Relaxed structures: F-43m ThNiSn(110) on P42/mnm ZnF2(110)

2 cells of ThNiSn(110) on 3 of ZnF2(110), with [001] along [1-10]; the film is strained by +1.6% and +1.2% in the plane and −1.1% along its normal. The learned potential PET-MAD placed the film on the substrate, for up to three pairs of terminations. DFT then relaxed up to 6 Å on each side of the interface, with the rest of the substrate held and the rest of the film rigid, and the same atoms of each slab alone.

The interface (72 F, 20 Ni, 20 Sn, 20 Th and 36 Zn atoms), relaxed in r2SCAN+rVV10:
168
Lattice="0 6.6227 0 -9.3961 0 0 0 0 56" pbc="T T F"
F -9.395 6.622 7.091
F -6.263 6.622 7.091
F -3.131 6.622 7.091
Zn -7.828 0.003 8.228
Zn -4.696 0.003 8.228
Zn -1.564 0.003 8.228
F -7.826 2.089 8.247
F -4.694 2.089 8.247
F -1.562 2.089 8.247
F -7.828 4.542 8.259
F -4.696 4.542 8.259
F -1.564 4.542 8.259
Zn -9.392 3.315 8.462
Zn -6.26 3.315 8.462
Zn -3.128 3.315 8.462
F -6.264 0.009 9.663
F -3.132 0.009 9.663
F 0 0.009 9.663
F -6.263 3.308 10.427
F -3.131 3.308 10.427
F 0.001 3.308 10.427
Zn -9.395 -0.001 11.659
Zn -6.263 -0.001 11.659
Zn -3.131 -0.001 11.659
F -7.828 1.308 11.707
F -4.696 1.308 11.707
F -1.564 1.308 11.707
Zn -7.829 3.31 11.741
Zn -4.697 3.31 11.741
Zn -1.565 3.31 11.741
F -7.828 5.313 11.704
F -4.696 5.313 11.704
F -1.564 5.313 11.704
F -6.264 3.311 13.006
F -3.132 3.311 13.006
F 0 3.311 13.006
F -6.264 0 13.706
F -3.132 0 13.706
F 0 0 13.706
Zn -7.83 0 15.012
Zn -4.698 0 15.012
Zn -1.566 0 15.012
F -7.83 2.005 15.012
F -4.698 2.005 15.012
F -1.566 2.005 15.012
Zn -6.264 3.311 15.012
Zn -3.132 3.311 15.012
Zn 0 3.311 15.012
F -7.83 4.617 15.012
F -4.698 4.617 15.012
F -1.566 4.617 15.012
F -6.264 0 16.318
F -3.132 0 16.318
F 0 0 16.318
F -6.264 3.311 17.017
F -3.132 3.311 17.017
F 0 3.311 17.017
Zn -6.264 0 18.323
Zn -3.132 0 18.323
Zn 0 0 18.323
F -7.83 1.306 18.323
F -4.698 1.306 18.323
F -1.566 1.306 18.323
Zn -7.83 3.311 18.323
Zn -4.698 3.311 18.323
Zn -1.566 3.311 18.323
F -7.83 5.317 18.323
F -4.698 5.317 18.323
F -1.566 5.317 18.323
F -6.264 3.311 19.629
F -3.132 3.311 19.629
F 0 3.311 19.629
F -6.264 0 20.328
F -3.132 0 20.328
F 0 0 20.328
F -7.841 2.03 21.626
F -4.684 2.013 21.635
F -1.587 2.014 21.646
Zn -6.262 3.313 21.572
Zn -3.142 3.322 21.598
Zn -0.011 3.312 21.565
Zn -7.794 0.007 21.663
Zn -1.612 0.008 21.664
F -7.845 4.606 21.675
F -4.693 4.622 21.657
F -1.575 4.623 21.676
Zn -4.713 0.009 21.785
F -0.026 0.059 22.929
F -6.288 0.042 22.953
F -3.131 6.622 23.134
F -6.247 3.267 23.569
F -3.153 3.293 23.617
F -0.025 3.257 23.57
Zn -7.833 3.349 24.696
Zn -4.754 3.284 24.817
Zn -1.532 3.311 24.801
Zn -9.348 0.032 24.904
F -7.851 5.316 24.873
F -1.443 5.29 24.983
F -1.483 1.342 25.102
F -7.86 1.378 25.059
F -4.87 5.281 25.107
F -4.82 1.317 25.206
Zn -3.175 6.535 25.315
Zn -6.324 6.581 25.818
F -3.127 3.38 26.097
F -9.289 3.373 26.309
F -6.371 3.354 26.262
Th -7.773 3.168 28.102
Sn -3.036 6.497 28.09
Sn -7.72 6.553 28.168
Th -3.029 3.057 28.329
Ni -5.368 1.403 28.515
Ni -0.706 1.397 28.521
Sn -5.427 3.172 30.481
Sn -0.643 3.161 30.503
Ni -7.725 4.728 30.455
Ni -3.024 4.727 30.498
Th -0.683 6.444 30.462
Th -5.353 6.453 30.486
Ni -5.375 1.495 32.774
Ni -0.677 1.495 32.774
Th -7.724 3.138 32.774
Th -3.026 3.138 32.774
Sn -7.724 6.456 32.774
Sn -3.026 6.456 32.774
Sn -5.375 3.145 35.062
Sn -0.677 3.145 35.062
Ni -7.724 4.806 35.062
Ni -3.026 4.806 35.062
Th -5.375 6.45 35.062
Th -0.677 6.45 35.062
Ni -5.375 1.495 37.349
Ni -0.677 1.495 37.349
Th -7.724 3.138 37.349
Th -3.026 3.138 37.349
Sn -7.724 6.456 37.349
Sn -3.026 6.456 37.349
Sn -5.375 3.145 39.637
Sn -0.677 3.145 39.637
Ni -7.724 4.806 39.637
Ni -3.026 4.806 39.637
Th -5.375 6.45 39.637
Th -0.677 6.45 39.637
Ni -5.375 1.495 41.924
Ni -0.677 1.495 41.924
Th -7.724 3.138 41.924
Th -3.026 3.138 41.924
Sn -7.724 6.456 41.924
Sn -3.026 6.456 41.924
Sn -5.375 3.145 44.212
Sn -0.677 3.145 44.212
Ni -7.724 4.806 44.212
Ni -3.026 4.806 44.212
Th -5.375 6.45 44.212
Th -0.677 6.45 44.212
Ni -5.378 1.471 46.512
Ni -0.68 1.471 46.512
Th -7.726 3.172 46.536
Th -3.028 3.172 46.536
Sn -7.723 6.492 46.498
Sn -3.025 6.492 46.498
Ni -7.728 4.771 48.579
Ni -3.03 4.771 48.579
Th -5.38 6.522 48.714
Th -0.682 6.522 48.714
Sn -5.38 3.277 48.825
Sn -0.682 3.277 48.825

The strained slab of F-43m ThNiSn(110) alone (20 Ni, 20 Sn and 20 Th atoms), relaxed in r2SCAN+rVV10:
60
Lattice="0 6.6227 0 -9.3961 0 0 0 0 34.56" pbc="T T F"
Th -7.769 3.195 7.036
Th -3.071 3.195 7.036
Sn -7.768 6.582 6.951
Sn -3.07 6.581 6.951
Ni -5.42 1.541 7.274
Ni -0.723 1.541 7.275
Ni -7.768 4.715 9.218
Ni -3.07 4.715 9.218
Sn -5.419 3.179 9.29
Sn -0.721 3.179 9.29
Th -5.42 6.466 9.251
Th -0.722 6.466 9.251
Ni -5.419 1.478 11.561
Ni -0.721 1.478 11.561
Th -7.768 3.121 11.561
Th -3.07 3.121 11.561
Sn -7.769 6.439 11.561
Sn -3.071 6.439 11.561
Sn -5.42 3.128 13.849
Sn -0.722 3.128 13.849
Ni -7.768 4.789 13.849
Ni -3.07 4.789 13.849
Th -5.419 6.433 13.849
Th -0.721 6.433 13.849
Ni -5.419 1.478 16.136
Ni -0.721 1.478 16.136
Th -7.768 3.121 16.136
Th -3.07 3.121 16.136
Sn -7.769 6.439 16.136
Sn -3.071 6.439 16.136
Sn -5.42 3.128 18.424
Sn -0.722 3.128 18.424
Ni -7.768 4.789 18.424
Ni -3.07 4.789 18.424
Th -5.419 6.433 18.424
Th -0.721 6.433 18.424
Ni -5.419 1.478 20.711
Ni -0.721 1.478 20.711
Th -7.768 3.121 20.711
Th -3.07 3.121 20.711
Sn -7.769 6.439 20.711
Sn -3.071 6.439 20.711
Sn -5.42 3.128 22.999
Sn -0.722 3.128 22.999
Ni -7.768 4.789 22.999
Ni -3.07 4.789 22.999
Th -5.419 6.433 22.999
Th -0.721 6.433 22.999
Ni -5.423 1.454 25.299
Ni -0.725 1.454 25.299
Th -7.771 3.155 25.323
Th -3.073 3.155 25.323
Sn -7.768 6.475 25.285
Sn -3.07 6.475 25.285
Ni -7.772 4.754 27.366
Ni -3.074 4.754 27.366
Th -5.425 6.505 27.501
Th -0.727 6.505 27.501
Sn -5.424 3.26 27.612
Sn -0.726 3.26 27.612
